Relaxed structures from a DFT study of the aqueous cleavage of the Al-Sb bond of Al(OH)2(H2O)-SbH2 (a cluster model of AlSb) by HBr; 3 further explicit waters, its parts already together

They can include metastable forms and fragments. Learned potentials proposed many of the starting structures.

The reactants' complex (1 Al, 1 Br, 13 H, 6 O and 1 Sb atoms, singlet), relaxed in B3LYP-D4 in a continuum of water:
22
pbc="F F F"
O -0.93 -0.678 -1.071
Al 0.231 -1.371 0.18
O -0.677 -1.345 1.672
O 1.4 0.062 0.216
Sb 1.504 -3.585 -0.513
Br 2.687 0.918 -2.561
O 0.153 2.253 0.828
O -1.611 1.067 2.443
O -0.486 1.691 -1.827
H -0.824 0.298 -1.421
H -0.398 -1.924 2.395
H 0.995 0.947 0.519
H 1.9 0.269 -0.631
H 0.018 -4.409 -0.792
H 1.583 -3.093 -2.16
H 0.42 1.591 -2.202
H 0.612 2.992 1.257
H -0.545 1.932 1.467
H -2.536 1.137 2.163
H -1.33 0.144 2.198
H -1.834 -1.004 -1.211
H -0.332 2.108 -0.949

The products' complex (1 Al, 1 Br, 13 H, 6 O and 1 Sb atoms, singlet), relaxed in B3LYP-D4 in a continuum of water:
22
pbc="F F F"
O -2.068 -1.612 0.604
Al -1.304 -0.06 0.924
O 0.285 -0.176 1.667
O -1.107 0.635 -0.694
Sb 1.712 3.102 0.323
Br -2.702 1.312 2.245
O 2.27 -0.678 -0.04
O -0.771 -2.987 -1.297
O 0.52 -0.851 -1.913
H -2.312 -2.166 1.359
H 0.365 -0.508 2.572
H -0.161 -0.171 -1.496
H -0.845 1.566 -0.756
H 0.259 3.318 -0.574
H 2.011 4.797 0.3
H 0.86 3.229 1.808
H 2.762 0.154 -0.133
H 1.588 -0.49 0.669
H -1.32 -2.55 -0.584
H -1.402 -3.287 -1.969
H 1.304 -0.819 -1.248
H 0.058 -1.757 -1.766

An intermediate (1 Al, 1 Br, 13 H, 6 O and 1 Sb atoms, singlet), relaxed in B3LYP-D4 in a continuum of water:
22
pbc="F F F"
O -1.288 0.295 1.543
Al 0.389 -0.609 1.2
O 0.224 -1.867 2.391
O 1.391 0.834 1.32
Sb -1.071 -1.257 -1.264
Br 2.652 -0.487 -2.573
O 0.993 2.073 -1.106
O 1.835 -1.528 0.32
O -1.603 2.16 -0.233
H -1.414 0.634 2.447
H -0.558 -1.853 2.957
H 1.013 1.552 1.847
H -0.723 2.132 -0.691
H -0.666 -2.655 -2.136
H -2.735 -1.573 -1.126
H -2.253 1.895 -0.903
H 1.344 1.413 -1.74
H -1.179 -0.205 -2.587
H 1.748 -2.494 0.246
H -1.485 1.06 0.898
H 1.235 1.679 -0.231
H 2.152 -1.201 -0.577

An intermediate (1 Al, 1 Br, 13 H, 6 O and 1 Sb atoms, singlet), relaxed in B3LYP-D4 in a continuum of water:
22
pbc="F F F"
O -0.818 0.683 1.039
Al 0.422 1.381 -0.016
O 0.785 0.018 -1.195
O 0.153 -1.676 2.062
Sb 2.672 1.99 1.26
Br -0.547 3.045 -1.386
O 1.871 -2.006 -0.006
O -1.244 -0.896 -2.505
O -2.795 -0.619 -0.312
H -1.16 1.242 1.753
H 1.249 -0.797 -0.793
H -0.227 -0.813 1.757
H 0.609 -1.47 2.892
H 1.936 3.329 2.054
H 3.244 3.003 -0.008
H 0.017 -0.332 -1.771
H 1.283 -1.992 0.797
H 1.692 -2.852 -0.445
H -2.13 -0.113 0.223
H -1.535 -0.304 -3.216
H -1.921 -0.798 -1.782
H -3.555 -0.024 -0.402

An intermediate (1 Al, 1 Br, 13 H, 6 O and 1 Sb atoms, singlet), relaxed in B3LYP-D4 in a continuum of water:
22
pbc="F F F"
O 0.884 2.446 1.428
Al -0.236 1.121 1.249
O -1.996 1.27 0.649
O 0.303 -0.619 1.544
Sb -2.719 -0.718 -2.031
Br -1.095 1.229 3.626
O 0.241 0.949 -0.6
O 0.707 -2.225 -0.376
O 2.5 -0.271 -1.293
H 1.373 -1.705 -0.876
H -2.71 1.269 1.31
H 3.276 -0.17 -0.718
H 0.128 -1.07 2.385
H -2.028 -2.137 -1.314
H -1.194 -0.365 -2.78
H -0.391 0.488 -1.2
H -2.311 0.691 -0.16
H 1.144 0.592 -0.837
H -0.109 -2.18 -0.911
H 0.455 -1.311 0.787
H 2.823 -0.11 -2.194
H 0.954 2.826 2.313
